Relaxed structures: I41md NbAs(001) on I4/mmm NbGa3(001)

5 cells of NbAs(001) on 4 of NbGa3(001), with [120] along [100]; the film is strained by −2.1% and −2.1% in the plane and +2.4% along its normal. The learned potential PET-MAD placed the film on the substrate, for up to three pairs of terminations. DFT then relaxed up to 6 Å on each side of the interface, with the rest of the substrate held and the rest of the film rigid, and the same atoms of each slab alone.

The interface (20 As, 36 Ga and 32 Nb atoms), relaxed in r2SCAN+rVV10:
88
Lattice="7.5579 0 0 0 7.5579 0 0 0 38.4" pbc="T T F"
Ga 1.885 0.005 7.584
Ga 5.664 0.005 7.584
Ga 0.001 1.897 7.597
Ga 3.78 1.897 7.597
Ga 1.885 3.784 7.584
Ga 5.664 3.784 7.584
Ga 0.001 5.676 7.597
Ga 3.78 5.676 7.597
Ga 1.895 1.889 9.757
Ga 5.674 1.889 9.757
Ga 1.895 5.668 9.757
Ga 5.674 5.668 9.757
Nb 0.003 3.777 9.918
Nb 3.782 3.777 9.918
Nb 0.003 7.556 9.918
Nb 3.782 7.556 9.918
Ga 1.891 0.002 12.017
Ga 5.67 0.002 12.017
Ga 0.003 1.89 12.017
Ga 3.782 1.89 12.017
Ga 1.891 3.781 12.017
Ga 5.67 3.781 12.017
Ga 0.003 5.669 12.017
Ga 3.782 5.669 12.017
Ga 3.784 0.004 14.211
Ga 7.557 0.003 14.208
Nb 1.893 1.889 14.241
Nb 5.672 1.889 14.219
Ga 0.002 3.774 14.21
Ga 3.787 3.776 14.208
Nb 1.893 5.668 14.207
Nb 5.672 5.669 14.241
Ga 5.646 0.03 16.439
Ga 1.892 0.06 16.384
Ga 3.819 1.917 16.45
Ga 7.526 1.863 16.449
Ga 1.895 3.719 16.384
Ga 5.699 3.75 16.438
Ga 3.839 5.669 16.38
Ga 7.506 5.668 16.38
Ga 1.894 5.669 18.292
Nb 3.744 0.029 18.579
Nb 0.044 3.752 18.577
Nb 3.821 3.809 18.569
Nb 7.525 7.529 18.57
Ga 1.894 1.891 18.818
Ga 5.673 5.669 18.771
Ga 5.674 1.89 19.245
Nb 1.896 5.67 20.889
Nb 0.394 1.193 21.001
Nb 3.398 2.589 21.001
Nb 6.387 4.171 20.988
Nb 4.963 7.169 20.988
As 4.103 4.9 21.938
As 7.248 6.439 21.938
As 2.662 0.323 21.953
As 5.675 1.891 22.031
As 1.13 3.458 21.953
Nb 1.897 1.891 23.933
Nb 6.448 0.363 23.958
Nb 4.903 3.42 23.958
Nb 0.385 4.928 23.95
Nb 3.409 6.412 23.95
As 4.162 1.138 24.968
As 7.189 2.644 24.968
As 2.643 4.152 24.976
As 5.676 5.67 24.978
As 1.15 7.188 24.976
Nb 2.652 0.38 26.953
Nb 5.676 1.891 26.953
Nb 1.141 3.403 26.953
Nb 4.164 4.914 26.953
Nb 7.187 6.426 26.953
As 0.384 1.134 27.966
As 3.408 2.645 27.966
As 6.431 4.157 27.966
As 1.896 5.668 27.966
As 4.919 7.18 27.966
Nb 4.162 1.133 29.966
Nb 7.185 2.644 29.966
Nb 2.65 4.156 29.966
Nb 5.673 5.668 29.966
Nb 1.139 7.179 29.966
As 6.427 0.376 30.947
As 1.892 1.888 30.947
As 4.915 3.399 30.947
As 0.381 4.911 30.947
As 3.404 6.422 30.947

The strained slab of I41md NbAs(001) alone (20 As and 20 Nb atoms), relaxed in r2SCAN+rVV10:
40
Lattice="7.5579 0 0 0 7.5579 0 0 0 23.04" pbc="T T F"
Nb 0.387 1.137 6.532
Nb 3.41 2.649 6.532
Nb 6.433 4.16 6.532
Nb 1.898 5.672 6.532
Nb 4.922 7.184 6.532
As 2.654 0.382 7.435
As 5.677 1.893 7.435
As 1.143 3.405 7.435
As 4.166 4.916 7.435
As 7.189 6.428 7.435
Nb 6.434 0.382 9.42
Nb 1.899 1.893 9.42
Nb 4.922 3.405 9.42
Nb 0.387 4.917 9.42
Nb 3.41 6.428 9.42
As 4.166 1.137 10.443
As 7.189 2.649 10.443
As 2.655 4.161 10.443
As 5.678 5.672 10.443
As 1.143 7.184 10.443
Nb 2.655 0.382 12.415
Nb 5.678 1.894 12.415
Nb 1.143 3.405 12.415
Nb 4.166 4.917 12.415
Nb 7.189 6.428 12.415
As 0.387 1.136 13.428
As 3.41 2.648 13.428
As 6.433 4.159 13.428
As 1.898 5.671 13.428
As 4.921 7.182 13.428
Nb 4.164 1.135 15.428
Nb 7.187 2.647 15.428
Nb 2.652 4.158 15.428
Nb 5.676 5.67 15.428
Nb 1.141 7.181 15.428
As 6.429 0.378 16.408
As 1.894 1.89 16.408
As 4.917 3.402 16.408
As 0.383 4.913 16.408
As 3.406 6.425 16.408

The interface (20 As, 36 Ga and 32 Nb atoms), relaxed in r2SCAN+rVV10:
88
Lattice="7.5579 0 0 0 7.5579 0 0 0 38.4" pbc="T T F"
Ga 0.009 3.773 7.432
Ga 3.788 3.773 7.432
Ga 0.009 7.551 7.432
Ga 3.788 7.551 7.432
Nb 1.894 1.888 7.907
Nb 5.673 1.888 7.907
Nb 1.894 5.667 7.907
Nb 5.673 5.667 7.907
Ga 1.894 -0.001 9.941
Ga 5.673 -0.001 9.941
Ga 0.004 1.89 9.941
Ga 3.783 1.89 9.941
Ga 1.894 3.778 9.941
Ga 5.673 3.778 9.941
Ga 0.004 5.669 9.941
Ga 3.783 5.669 9.941
Ga 1.893 1.888 12.057
Ga 5.672 1.888 12.057
Ga 1.893 5.667 12.057
Ga 5.672 5.667 12.057
Nb 0.002 -0.001 12.195
Nb 3.781 -0.001 12.195
Nb 0.002 3.778 12.195
Nb 3.781 3.778 12.195
Ga 5.676 0.008 14.327
Ga 0.013 1.898 14.33
Ga 3.774 1.891 14.331
Ga 1.886 3.787 14.33
Ga 5.679 3.771 14.33
Ga 3.79 5.667 14.331
Ga 7.551 5.66 14.329
Ga 1.889 7.549 14.327
Nb 1.878 1.868 16.523
Nb 5.651 1.906 16.523
Nb 1.913 5.653 16.523
Nb 5.691 5.688 16.524
Ga 0.004 0.001 16.619
Ga 3.783 3.78 16.628
Ga 3.784 7.557 16.648
Ga 0.005 3.778 16.746
Ga 5.635 0.384 18.795
Ga 0.495 1.893 18.811
Ga 3.399 1.855 18.802
Ga 5.668 3.298 18.812
Ga 1.905 4.263 18.811
Ga 4.179 5.706 18.806
Ga 7.084 5.669 18.81
Ga 1.94 7.18 18.794
Nb 3.792 0.003 20.952
Nb 6.778 1.531 21.084
Nb 2.283 3.01 21.104
Nb 5.303 4.555 21.105
Nb 0.806 6.031 21.085
As 1.517 0.748 22.056
As 4.532 2.27 22.073
As 0.014 3.781 22.087
As 3.054 5.294 22.074
As 6.069 6.816 22.057
Nb 5.306 0.754 24.059
Nb 0.777 2.268 24.054
Nb 3.794 3.782 24.06
Nb 6.812 5.297 24.054
Nb 2.282 6.811 24.059
As 0.015 0.004 25.081
As 3.038 1.514 25.085
As 6.062 3.023 25.081
As 1.526 4.542 25.081
As 4.55 6.051 25.085
Nb 1.527 0.76 27.064
Nb 4.55 2.271 27.064
Nb 0.015 3.783 27.064
Nb 3.039 5.295 27.064
Nb 6.062 6.806 27.064
As 3.794 0.002 28.077
As 6.817 1.514 28.077
As 2.282 3.025 28.077
As 5.305 4.537 28.077
As 0.77 6.048 28.077
Nb 0.013 0.001 30.077
Nb 3.036 1.513 30.077
Nb 6.059 3.025 30.077
Nb 1.525 4.536 30.077
Nb 4.548 6.048 30.077
As 5.301 0.756 31.057
As 0.767 2.268 31.057
As 3.79 3.779 31.057
As 6.813 5.291 31.057
As 2.278 6.802 31.057
